Relaxed structures from a DFT study of these cases:
- tricarbonyl(2,3-dimethylbutadiene)ruthenium adsorbed on a full inhibitor layer of trimethoxy(propyl)silane (bound by Si(nPr)(OMe)3 → SiC6H15O3* + ½ H2; 1.9 per nm²) on bare Ru(0001)
- the reaction Ru(dmbd)(CO)3 → C9H9O3Ru* + H* (by C-H scission; Ru(dmbd)(CO)3 = tricarbonyl(2,3-dimethylbutadiene)ruthenium) at a full inhibitor layer of trimethoxy(propyl)silane (bound by Si(nPr)(OMe)3 → SiC6H15O3* + ½ H2; 1.9 per nm²) on bare Ru(0001)
- the reaction [C6H15O3Si]* + Ru(dmbd)(CO)3 → [C6H15O3Si]Ru(dmbd)(CO)2* + CO (Ru(dmbd)(CO)3 = tricarbonyl(2,3-dimethylbutadiene)ruthenium) at a full inhibitor layer of trimethoxy(propyl)silane (bound by Si(nPr)(OMe)3 → SiC6H15O3* + ½ H2; 1.9 per nm²) on bare Ru(0001)
- the reaction Ru(dmbd)(CO)3 → Ru(dmbd)(CO)2* + CO* (Ru(dmbd)(CO)3 = tricarbonyl(2,3-dimethylbutadiene)ruthenium) at a full inhibitor layer of trimethoxy(propyl)silane (bound by Si(nPr)(OMe)3 → SiC6H15O3* + ½ H2; 1.9 per nm²) on bare Ru(0001)
- the reaction Ru(dmbd)(CO)3 → Ru(dmbd)(CO)2* + CO* (Ru(dmbd)(CO)3 = tricarbonyl(2,3-dimethylbutadiene)ruthenium) at a full inhibitor layer of trimethoxy(propyl)silane (bound by Si(nPr)(OMe)3 → SiC6H15O3* + ½ H2; 1.9 per nm²), less one molecule per cell, on bare Ru(0001)

They can include metastable forms and reference structures, such as a clean host or a free molecule. Learned potentials proposed many of the starting structures, and made any amorphous part.

A slab (C27H55O12Ru101Si3), relaxed in r2SCAN+rVV10 with the first 50 atoms held:
198
Lattice="13.485 0 0 -6.7425 11.6784 0 0 0 30" pbc="T T F"
Ru 0 1.557 6
Ru 2.697 1.557 6
Ru 5.394 1.557 6
Ru 8.091 1.557 6
Ru 10.788 1.557 6
Ru -1.349 3.893 6
Ru 1.348 3.893 6
Ru 4.045 3.893 6
Ru 6.742 3.893 6
Ru 9.439 3.893 6
Ru -2.697 6.229 6
Ru 0 6.229 6
Ru 2.697 6.229 6
Ru 5.394 6.229 6
Ru 8.091 6.229 6
Ru -4.046 8.564 6
Ru -1.349 8.564 6
Ru 1.348 8.564 6
Ru 4.045 8.564 6
Ru 6.742 8.564 6
Ru -5.394 10.9 6
Ru -2.697 10.9 6
Ru 0 10.9 6
Ru 2.697 10.9 6
Ru 5.394 10.9 6
Ru 1.348 0.779 8.126
Ru 4.045 0.779 8.126
Ru 6.742 0.779 8.126
Ru 9.439 0.779 8.126
Ru 12.136 0.779 8.126
Ru 0 3.114 8.126
Ru 2.697 3.114 8.126
Ru 5.394 3.114 8.126
Ru 8.091 3.114 8.126
Ru 10.788 3.114 8.126
Ru -1.349 5.45 8.126
Ru 1.348 5.45 8.126
Ru 4.045 5.45 8.126
Ru 6.742 5.45 8.126
Ru 9.439 5.45 8.126
Ru -2.697 7.786 8.126
Ru 0 7.786 8.126
Ru 2.697 7.786 8.126
Ru 5.394 7.786 8.126
Ru 8.091 7.786 8.126
Ru -4.046 10.121 8.126
Ru -1.349 10.121 8.126
Ru 1.348 10.121 8.126
Ru 4.045 10.121 8.126
Ru 6.742 10.121 8.126
Ru 8.087 1.549 10.247
Ru 0.003 1.554 10.237
Ru 1.353 3.893 10.22
Ru -2.688 6.222 10.245
Ru 5.391 6.229 10.247
Ru -1.341 8.571 10.242
Ru 4.041 8.563 10.239
Ru -2.696 10.898 10.245
Ru 2.7 1.559 10.255
Ru 5.403 1.552 10.253
Ru 10.78 1.554 10.253
Ru -1.347 3.896 10.264
Ru 4.049 3.88 10.256
Ru 6.741 3.896 10.256
Ru 9.451 3.893 10.271
Ru 0.002 6.223 10.252
Ru 2.688 6.223 10.258
Ru 8.089 6.232 10.256
Ru -4.059 8.571 10.259
Ru 1.347 8.563 10.25
Ru 6.744 8.567 10.253
Ru -5.396 10.898 10.265
Ru 0.003 10.902 10.255
Ru 2.687 10.903 10.258
Ru 5.389 10.898 10.254
Ru 1.344 0.776 12.288
Ru 4.035 0.783 12.293
Ru 9.459 0.754 12.282
Ru 12.125 0.767 12.268
Ru 0.031 3.106 12.301
Ru 5.378 3.127 12.307
Ru 8.094 3.108 12.296
Ru 10.825 3.073 12.332
Ru 1.352 5.454 12.329
Ru 4.055 5.472 12.293
Ru 6.702 5.452 12.298
Ru 9.474 5.475 12.301
Ru -2.668 7.818 12.276
Ru -0.001 7.785 12.275
Ru 2.716 7.771 12.282
Ru 5.341 7.785 12.275
Ru 8.039 7.758 12.341
Ru -4.04 10.141 12.344
Ru -1.353 10.12 12.269
Ru 4.036 10.122 12.274
Ru 6.694 10.136 12.336
Ru 6.761 0.775 12.371
Ru 2.664 3.14 12.4
Ru -1.422 5.488 12.369
Ru 1.348 10.089 12.351
H 4.04 2.329 13.371
H 7.958 3.691 14.085
C 1.343 3.808 14.113
H 0.298 3.362 14.211
H 9.83 5.628 14.25
H 1.206 4.911 14.311
C -2.514 5.753 14.295
H -2.676 7.961 14.318
H 6.74 5.68 14.385
C 6.653 0.835 14.546
C 7.872 7.547 14.491
H 5.601 0.521 14.639
H 12.332 1.249 14.648
O 11.197 2.972 14.626
O 1.338 9.947 14.627
O -4.202 10.055 14.594
O 6.663 10.203 14.609
H 4.639 10.55 14.713
H 8.912 2.291 14.814
H 5.937 2.85 14.837
H 8.827 7.103 14.767
H -1.141 7.309 14.832
C 8.058 2.949 14.938
H 3.926 5.599 14.861
C -2.218 7.134 14.922
H 5.78 7.062 14.873
H 1.041 7.92 14.892
H 2.731 8.46 14.941
C 6.779 6.622 15.006
C 2.176 3.181 15.135
Si 7.929 9.239 15.122
H -2.208 9.816 15.093
H 10.636 1.068 15.194
H 1.062 1.34 15.212
C 11.514 1.712 15.225
C 6.767 2.219 15.194
C 1.709 8.711 15.249
H -2.838 11.457 15.195
H 2.836 1.146 15.402
C 5.444 10.191 15.367
C -3.071 10.412 15.39
Si -2.176 4.395 15.47
Si 0.789 11.242 15.516
C 1.988 1.8 15.562
H 8.297 3.664 15.726
H 2.413 5.908 15.701
H 5.199 9.182 15.71
C 3.354 5.362 15.776
C 3.17 3.883 15.881
H 4.428 2.146 16.176
O -0.696 4.4 16.156
H 5.549 10.86 16.224
O 8.788 0.246 16.334
H 11.848 1.851 16.254
H 6.633 2.148 16.284
H 1.636 8.789 16.336
C 6.979 6.153 16.447
C -2.639 7.408 16.377
H -3.287 10.262 16.448
H -0.193 6.39 16.529
H -3.704 7.609 16.484
C 4.09 3.069 16.627
H 3.921 5.745 16.627
H 7.989 5.756 16.579
O -0.152 10.472 16.636
O 10.182 4.43 16.657
H 6.267 5.366 16.706
H -2.085 8.266 16.761
O 7.898 9.266 16.756
H 3.317 10.391 16.948
C -0.172 5.408 17.008
H -2.429 6.562 17.024
H 6.858 6.985 17.145
H -5.567 11.34 17.064
H 5.225 0.247 17.24
H 4.858 3.589 17.191
H 0.86 5.145 17.227
H 9.564 2.564 17.331
C 2.777 11.254 17.349
Ru 2.181 2.699 17.556
C -5.673 10.398 17.611
C 9.965 3.507 17.716
C -0.807 11.207 17.66
H 10.246 0.274 17.768
C 0.371 2.313 18.026
H -0.726 5.458 17.951
H 6.85 10.395 18.13
H 2.119 10.904 18.15
H 6.649 0.079 18.284
H 10.885 3.31 18.268
H -1.356 10.507 18.291
O -0.645 1.914 18.399
H 9.23 3.946 18.394
H -4.879 10.338 18.356
C 2.915 1.314 18.6
C 2.414 4.059 18.881
O 3.425 0.554 19.299
O 2.559 4.912 19.636

A slab (C18H45O9Ru100Si3), relaxed in r2SCAN+rVV10 with the first 50 atoms held:
175
Lattice="13.485 0 0 -6.7425 11.6784 0 0 0 27.5" pbc="T T F"
Ru 0 1.557 6
Ru 2.697 1.557 6
Ru 5.394 1.557 6
Ru 8.091 1.557 6
Ru 10.788 1.557 6
Ru -1.349 3.893 6
Ru 1.348 3.893 6
Ru 4.045 3.893 6
Ru 6.742 3.893 6
Ru 9.439 3.893 6
Ru -2.697 6.229 6
Ru 0 6.229 6
Ru 2.697 6.229 6
Ru 5.394 6.229 6
Ru 8.091 6.229 6
Ru -4.046 8.564 6
Ru -1.349 8.564 6
Ru 1.348 8.564 6
Ru 4.045 8.564 6
Ru 6.742 8.564 6
Ru -5.394 10.9 6
Ru -2.697 10.9 6
Ru 0 10.9 6
Ru 2.697 10.9 6
Ru 5.394 10.9 6
Ru 1.348 0.779 8.126
Ru 4.045 0.779 8.126
Ru 6.742 0.779 8.126
Ru 9.439 0.779 8.126
Ru 12.136 0.779 8.126
Ru 0 3.114 8.126
Ru 2.697 3.114 8.126
Ru 5.394 3.114 8.126
Ru 8.091 3.114 8.126
Ru 10.788 3.114 8.126
Ru -1.349 5.45 8.126
Ru 1.348 5.45 8.126
Ru 4.045 5.45 8.126
Ru 6.742 5.45 8.126
Ru 9.439 5.45 8.126
Ru -2.697 7.786 8.126
Ru 0 7.786 8.126
Ru 2.697 7.786 8.126
Ru 5.394 7.786 8.126
Ru 8.091 7.786 8.126
Ru -4.046 10.121 8.126
Ru -1.349 10.121 8.126
Ru 1.348 10.121 8.126
Ru 4.045 10.121 8.126
Ru 6.742 10.121 8.126
Ru 0.006 1.558 10.238
Ru 1.344 3.897 10.246
Ru -2.688 6.222 10.245
Ru 0.002 6.223 10.236
Ru 5.39 6.226 10.248
Ru -1.343 8.571 10.238
Ru 4.043 8.562 10.241
Ru 2.691 1.552 10.253
Ru 5.402 1.555 10.258
Ru 8.089 1.551 10.252
Ru 10.778 1.553 10.255
Ru -1.345 3.893 10.252
Ru 4.049 3.891 10.253
Ru 6.738 3.894 10.262
Ru 9.45 3.897 10.275
Ru 2.694 6.222 10.253
Ru 8.093 6.232 10.264
Ru -4.058 8.566 10.262
Ru 1.347 8.563 10.257
Ru 6.747 8.563 10.257
Ru -5.399 10.898 10.261
Ru -2.696 10.904 10.251
Ru 0.002 10.905 10.256
Ru 2.687 10.901 10.261
Ru 5.391 10.896 10.256
Ru 1.349 0.823 12.292
Ru 4.02 0.807 12.285
Ru 9.452 0.751 12.286
Ru 12.134 0.768 12.273
Ru 0.046 3.119 12.286
Ru 2.698 3.111 12.305
Ru 5.355 3.127 12.3
Ru 8.094 3.112 12.303
Ru 10.825 3.068 12.33
Ru 1.349 5.445 12.301
Ru 4.019 5.445 12.303
Ru 6.707 5.445 12.3
Ru 9.481 5.472 12.31
Ru -2.666 7.815 12.28
Ru 0.004 7.776 12.272
Ru 2.715 7.763 12.291
Ru 5.343 7.777 12.28
Ru -4.038 10.137 12.339
Ru -1.354 10.116 12.268
Ru 4.027 10.12 12.278
Ru 6.697 10.13 12.335
Ru 6.744 0.795 12.382
Ru -1.373 5.462 12.369
Ru 8.052 7.752 12.362
Ru 1.341 10.099 12.357
H 7.96 3.664 14.186
H 9.986 5.599 14.303
C -2.364 5.742 14.306
H 6.752 5.68 14.425
H -2.621 7.934 14.364
H 12.367 1.242 14.548
C 7.899 7.531 14.531
H 5.485 0.567 14.631
C 6.528 0.909 14.556
O 11.131 2.912 14.573
O -4.185 10.023 14.566
O 1.189 9.997 14.642
O 6.658 10.162 14.611
H 4.627 10.455 14.692
H 5.778 2.932 14.775
H 5.772 7.095 14.754
H 8.835 7.06 14.844
H -1.013 7.357 14.756
H 1.106 7.947 14.834
H 0.703 5.54 14.884
C -2.072 7.126 14.917
C 6.749 6.648 14.997
H -2.222 10.369 15.023
H 10.664 0.977 15.086
C 11.518 1.653 15.128
H 8.753 2.346 15.135
C 7.903 3.02 15.107
H 2.696 8.663 15.122
Si 7.952 9.233 15.128
H 3.424 0.086 15.248
C 6.574 2.299 15.215
C 1.623 8.793 15.294
Si -1.957 4.319 15.381
C 5.435 10.123 15.356
C -3.209 10.682 15.371
Si 0.687 11.321 15.515
H 5.211 9.111 15.705
H 8.039 3.77 15.889
O -0.428 4.123 15.905
C 0.647 5.046 15.866
H 1.576 4.496 16.017
H 11.859 1.776 16.161
H 5.512 10.801 16.208
O 8.721 0.296 16.311
H 6.309 2.225 16.283
C -2.385 7.352 16.4
H 1.392 8.833 16.36
H -3.327 10.394 16.415
C 6.791 6.264 16.477
H -3.435 7.179 16.639
O 10.534 4.388 16.685
H 6.009 5.537 16.715
H 0.538 5.804 16.65
H 7.76 5.827 16.731
H -2.119 8.375 16.675
O -0.239 10.588 16.681
O 7.956 9.37 16.767
H 3.259 10.436 16.887
H -5.708 11.458 16.854
H -1.796 6.674 17.023
H 6.656 7.146 17.108
H 5.106 0.332 17.283
C 2.701 11.276 17.31
H 9.823 2.579 17.399
C -5.65 10.577 17.503
C 10.395 3.452 17.734
C -0.864 11.351 17.696
H 10.154 0.291 17.766
H 11.369 3.125 18.115
H 6.936 10.537 18.123
H 2.037 10.888 18.089
H 6.6 0.296 18.238
H -4.784 10.689 18.162
H -1.333 10.664 18.403
H 9.85 3.932 18.55

A slab (C27H55O12Ru101Si3), relaxed in r2SCAN+rVV10 with the first 50 atoms held:
198
Lattice="13.485 0 0 -6.7425 11.6784 0 0 0 30" pbc="T T F"
Ru 0 1.557 6
Ru 2.697 1.557 6
Ru 5.394 1.557 6
Ru 8.091 1.557 6
Ru 10.788 1.557 6
Ru -1.349 3.893 6
Ru 1.348 3.893 6
Ru 4.045 3.893 6
Ru 6.742 3.893 6
Ru 9.439 3.893 6
Ru -2.697 6.229 6
Ru 0 6.229 6
Ru 2.697 6.229 6
Ru 5.394 6.229 6
Ru 8.091 6.229 6
Ru -4.046 8.564 6
Ru -1.349 8.564 6
Ru 1.348 8.564 6
Ru 4.045 8.564 6
Ru 6.742 8.564 6
Ru -5.394 10.9 6
Ru -2.697 10.9 6
Ru 0 10.9 6
Ru 2.697 10.9 6
Ru 5.394 10.9 6
Ru 1.348 0.779 8.126
Ru 4.045 0.779 8.126
Ru 6.742 0.779 8.126
Ru 9.439 0.779 8.126
Ru 12.136 0.779 8.126
Ru 0 3.114 8.126
Ru 2.697 3.114 8.126
Ru 5.394 3.114 8.126
Ru 8.091 3.114 8.126
Ru 10.788 3.114 8.126
Ru -1.349 5.45 8.126
Ru 1.348 5.45 8.126
Ru 4.045 5.45 8.126
Ru 6.742 5.45 8.126
Ru 9.439 5.45 8.126
Ru -2.697 7.786 8.126
Ru 0 7.786 8.126
Ru 2.697 7.786 8.126
Ru 5.394 7.786 8.126
Ru 8.091 7.786 8.126
Ru -4.046 10.121 8.126
Ru -1.349 10.121 8.126
Ru 1.348 10.121 8.126
Ru 4.045 10.121 8.126
Ru 6.742 10.121 8.126
Ru 2.69 1.558 10.245
Ru 5.4 1.554 10.247
Ru 4.046 3.893 10.247
Ru -2.695 6.225 10.243
Ru 5.39 6.228 10.244
Ru -1.349 8.57 10.244
Ru -2.695 10.9 10.249
Ru -0.001 1.553 10.25
Ru 8.09 1.556 10.255
Ru 10.79 1.558 10.255
Ru -1.347 3.892 10.251
Ru 1.345 3.899 10.26
Ru 6.74 3.892 10.259
Ru 9.442 3.897 10.253
Ru -0.002 6.224 10.256
Ru 2.694 6.229 10.258
Ru 8.09 6.24 10.257
Ru -4.056 8.567 10.269
Ru 1.347 8.56 10.258
Ru 4.043 8.564 10.251
Ru 6.749 8.564 10.258
Ru -5.392 10.894 10.269
Ru 0.004 10.907 10.252
Ru 2.691 10.9 10.264
Ru 5.392 10.905 10.251
Ru 1.356 0.793 12.282
Ru 4.015 0.8 12.275
Ru 9.468 0.799 12.345
Ru 12.135 0.779 12.272
Ru 0 3.084 12.339
Ru 2.72 3.089 12.275
Ru 5.367 3.122 12.306
Ru 8.108 3.144 12.288
Ru 10.769 3.122 12.282
Ru 6.737 5.422 12.3
Ru 9.428 5.421 12.286
Ru 1.376 5.47 12.339
Ru 4.059 5.454 12.288
Ru -2.687 7.793 12.283
Ru -0.004 7.799 12.278
Ru 2.726 7.783 12.289
Ru 5.349 7.783 12.284
Ru -4.018 10.136 12.348
Ru -1.348 10.108 12.269
Ru 1.347 10.085 12.341
Ru 4.055 10.114 12.276
Ru 6.703 10.137 12.345
Ru 6.719 0.802 12.35
Ru -1.368 5.468 12.36
Ru 8.076 7.753 12.372
C 6.47 0.763 14.512
H 5.34 2.636 14.501
C -1.434 5.673 14.524
H 6.734 5.765 14.502
H -2.356 7.637 14.484
O 9.426 0.737 14.617
O -0.035 3.134 14.622
H 5.825 7.263 14.632
C 7.979 7.545 14.555
H -0.603 7.681 14.579
O -4.109 10.072 14.641
O 1.337 10.115 14.598
O 6.697 10.144 14.638
H -1.032 11.656 14.626
H 3.406 0.297 14.8
H 2.918 3.982 14.82
H -2.364 5.168 14.826
O 1.411 5.432 14.765
H 3.442 5.681 14.839
H 2.864 8.729 14.806
H 4.743 10.733 14.795
H 7.769 3.258 14.852
H 8.888 7.005 14.86
H 1.65 1.977 14.989
C 6.741 6.765 15
C -1.483 7.132 14.965
Si 8.01 0.021 15.113
H 0.093 1.133 15.07
H 11.299 1.42 15.065
H 10.017 2.644 15.14
Si -0.027 4.717 15.145
Si 8.013 9.26 15.145
C 5.997 2.052 15.19
C 2.695 4.977 15.224
C 0.612 2.06 15.326
C 10.268 1.604 15.376
H 1.283 8.234 15.448
C 1.977 9.07 15.353
C 5.494 10.236 15.419
C -3.493 11.096 15.435
C 7.101 2.973 15.681
H 5.129 9.244 15.693
H -2.527 10.729 15.792
H 5.328 1.815 16.032
H 6.687 3.896 16.087
H 2.716 4.964 16.311
H 2.264 9.439 16.337
H 5.689 10.821 16.32
H -4.128 11.362 16.283
H 10.141 1.405 16.442
H 0.575 2.237 16.402
H -1.865 3.516 16.442
H 7.704 2.498 16.461
C 6.583 6.515 16.501
C -1.587 7.39 16.467
H 5.703 5.898 16.702
H -1.735 8.455 16.671
O -0.065 4.521 16.835
O 7.918 9.516 16.778
O 1.474 11.656 16.751
H 7.458 5.997 16.905
H -2.436 6.846 16.892
H -0.685 7.063 16.991
H 6.462 7.454 17.047
C -1.287 3.909 17.281
H -4.437 7.878 17.4
H 0.183 10.165 17.431
H 6.259 0.139 17.45
C 0.423 11.222 17.602
C -4.723 8.884 17.722
H -1.892 4.653 17.8
O 2.845 7.351 17.879
H -3.812 9.471 17.881
H -1.042 3.087 17.955
O 3.165 2.76 18.052
C 2.171 6.437 18.096
C 2.418 3.606 18.308
C 0.621 0.457 18.541
H 0.751 11.338 18.635
H 8.228 8.806 18.671
Ru 1.229 4.972 18.796
O 1.484 0.071 19.154
H -1.177 6.555 19.394
H -2.434 4.616 19.936
C -0.278 6.182 19.876
H -1.598 3.078 20.202
C -0.353 4.857 20.426
H 0.283 6.951 20.397
C -1.659 4.12 20.517
C 2.033 5.102 20.729
C 0.856 4.262 20.855
H 2.986 4.619 20.919
H 0.184 2.203 21.005
H 1.995 6.117 21.119
H 1.921 2.443 21.228
C 0.937 2.875 21.416
H -1.988 4.121 21.561
H 0.796 2.903 22.502

A slab (C26H55O11Ru101Si3), relaxed in r2SCAN+rVV10 with the first 50 atoms held:
196
Lattice="13.485 0 0 -6.7425 11.6784 0 0 0 30" pbc="T T F"
Ru 0 1.557 6
Ru 2.697 1.557 6
Ru 5.394 1.557 6
Ru 8.091 1.557 6
Ru 10.788 1.557 6
Ru -1.349 3.893 6
Ru 1.348 3.893 6
Ru 4.045 3.893 6
Ru 6.742 3.893 6
Ru 9.439 3.893 6
Ru -2.697 6.229 6
Ru 0 6.229 6
Ru 2.697 6.229 6
Ru 5.394 6.229 6
Ru 8.091 6.229 6
Ru -4.046 8.564 6
Ru -1.349 8.564 6
Ru 1.348 8.564 6
Ru 4.045 8.564 6
Ru 6.742 8.564 6
Ru -5.394 10.9 6
Ru -2.697 10.9 6
Ru 0 10.9 6
Ru 2.697 10.9 6
Ru 5.394 10.9 6
Ru 1.348 0.779 8.126
Ru 4.045 0.779 8.126
Ru 6.742 0.779 8.126
Ru 9.439 0.779 8.126
Ru 12.136 0.779 8.126
Ru 0 3.114 8.126
Ru 2.697 3.114 8.126
Ru 5.394 3.114 8.126
Ru 8.091 3.114 8.126
Ru 10.788 3.114 8.126
Ru -1.349 5.45 8.126
Ru 1.348 5.45 8.126
Ru 4.045 5.45 8.126
Ru 6.742 5.45 8.126
Ru 9.439 5.45 8.126
Ru -2.697 7.786 8.126
Ru 0 7.786 8.126
Ru 2.697 7.786 8.126
Ru 5.394 7.786 8.126
Ru 8.091 7.786 8.126
Ru -4.046 10.121 8.126
Ru -1.349 10.121 8.126
Ru 1.348 10.121 8.126
Ru 4.045 10.121 8.126
Ru 6.742 10.121 8.126
Ru 2.69 1.558 10.247
Ru 5.399 1.554 10.248
Ru 4.045 3.893 10.247
Ru -2.695 6.223 10.241
Ru 5.389 6.228 10.244
Ru -1.347 8.572 10.243
Ru -0.001 1.554 10.254
Ru 8.09 1.555 10.255
Ru 10.789 1.558 10.255
Ru -1.345 3.891 10.251
Ru 1.344 3.898 10.261
Ru 6.74 3.891 10.259
Ru 9.441 3.897 10.252
Ru -0.001 6.226 10.252
Ru 2.695 6.228 10.257
Ru 8.09 6.241 10.257
Ru -4.056 8.567 10.271
Ru 1.347 8.56 10.255
Ru 4.042 8.564 10.251
Ru 6.749 8.563 10.258
Ru -5.392 10.895 10.27
Ru -2.696 10.899 10.251
Ru 0.003 10.906 10.254
Ru 2.691 10.9 10.264
Ru 5.391 10.906 10.251
Ru 1.354 0.794 12.284
Ru 4.015 0.799 12.277
Ru 9.468 0.799 12.346
Ru 12.137 0.781 12.273
Ru -0.002 3.082 12.347
Ru 2.717 3.087 12.277
Ru 5.365 3.124 12.306
Ru 8.108 3.144 12.287
Ru 10.77 3.119 12.281
Ru 6.735 5.423 12.302
Ru 9.425 5.419 12.284
Ru -1.37 5.464 12.346
Ru 1.373 5.472 12.34
Ru 4.06 5.455 12.287
Ru -2.684 7.789 12.285
Ru -0.001 7.803 12.272
Ru 2.725 7.783 12.288
Ru 5.348 7.781 12.283
Ru -1.347 10.107 12.272
Ru 1.345 10.084 12.341
Ru 4.053 10.113 12.275
Ru 6.701 10.136 12.343
Ru 6.719 0.802 12.352
Ru 8.072 7.754 12.373
Ru -4.021 10.136 12.35
H -2.492 7.586 14.361
C 6.479 0.767 14.516
H 5.361 2.648 14.51
C -1.507 5.64 14.502
H 6.744 5.757 14.504
O 9.432 0.75 14.62
C 7.97 7.549 14.558
O -4.128 10.075 14.648
O 1.345 10.119 14.597
O 6.675 10.134 14.622
H -1.028 11.665 14.634
O -0.063 3.159 14.69
H 2.951 4.075 14.701
O 1.383 5.451 14.711
H 5.818 7.24 14.669
H -0.768 7.674 14.703
H 3.381 0.303 14.801
H 7.803 3.242 14.841
H -2.403 5.066 14.788
H 2.825 8.683 14.799
H 4.716 10.71 14.763
H 8.884 7.016 14.859
C -1.669 7.088 14.943
C 6.747 6.751 15.012
Si 8.02 0.024 15.113
H 0.224 1.171 15.1
H 11.321 1.388 15.071
H 1.709 2.135 15.068
Si -0.058 4.764 15.14
H 3.38 5.76 15.067
C 6.019 2.061 15.194
H 10.07 2.641 15.16
C 2.636 4.977 15.241
Si 7.994 9.263 15.153
C 10.295 1.592 15.384
C 0.662 2.131 15.385
C 1.959 9.064 15.355
C 5.464 10.213 15.39
C -3.515 11.103 15.439
H 1.238 8.253 15.476
C 7.136 2.972 15.674
H 5.103 9.217 15.657
H -2.546 10.741 15.794
H 5.357 1.828 16.044
H 6.736 3.903 16.075
H 2.54 4.776 16.307
H 2.279 9.437 16.328
H 5.647 10.793 16.297
H -4.15 11.369 16.285
H 10.162 1.387 16.448
C -2.026 7.285 16.409
H 0.597 2.279 16.466
H 7.736 2.496 16.455
C 6.633 6.486 16.514
H -2.174 8.343 16.645
H -1.514 3.245 16.746
H 5.781 5.838 16.734
H -2.949 6.75 16.652
O -0.007 4.702 16.837
O 7.862 9.555 16.772
O 1.483 11.652 16.753
H 7.538 5.999 16.89
H -1.226 6.899 17.043
H 6.487 7.416 17.068
H 6.256 0.072 17.43
C -1.114 4.002 17.427
H 0.236 10.122 17.425
O 3.431 7.397 17.547
C 0.439 11.187 17.594
H -1.911 4.703 17.675
H 8.843 7.947 17.66
C -4.849 9.009 17.819
C 2.565 6.712 17.886
H -3.896 9.539 17.92
H -0.761 3.511 18.336
H 0.75 11.319 18.631
O 2.724 3.048 18.696
C 2.155 4.054 18.71
H -0.605 8.019 18.709
Ru 1.26 5.696 18.765
H 8.078 9.119 18.751
H -2.361 6.489 19.14
C 0.085 7.5 19.364
H 0.829 8.146 19.816
C -1.905 6.066 20.035
H -2.117 4.998 20.07
C -0.441 6.39 20.098
C 1.858 6.035 20.741
C 0.476 5.586 20.82
H -2.4 6.525 20.898
H 2.083 7.081 20.938
H -0.763 3.842 21.203
H 2.601 5.366 21.164
C 0.081 4.386 21.627
H 0.92 3.696 21.714
H -0.2 4.687 22.642
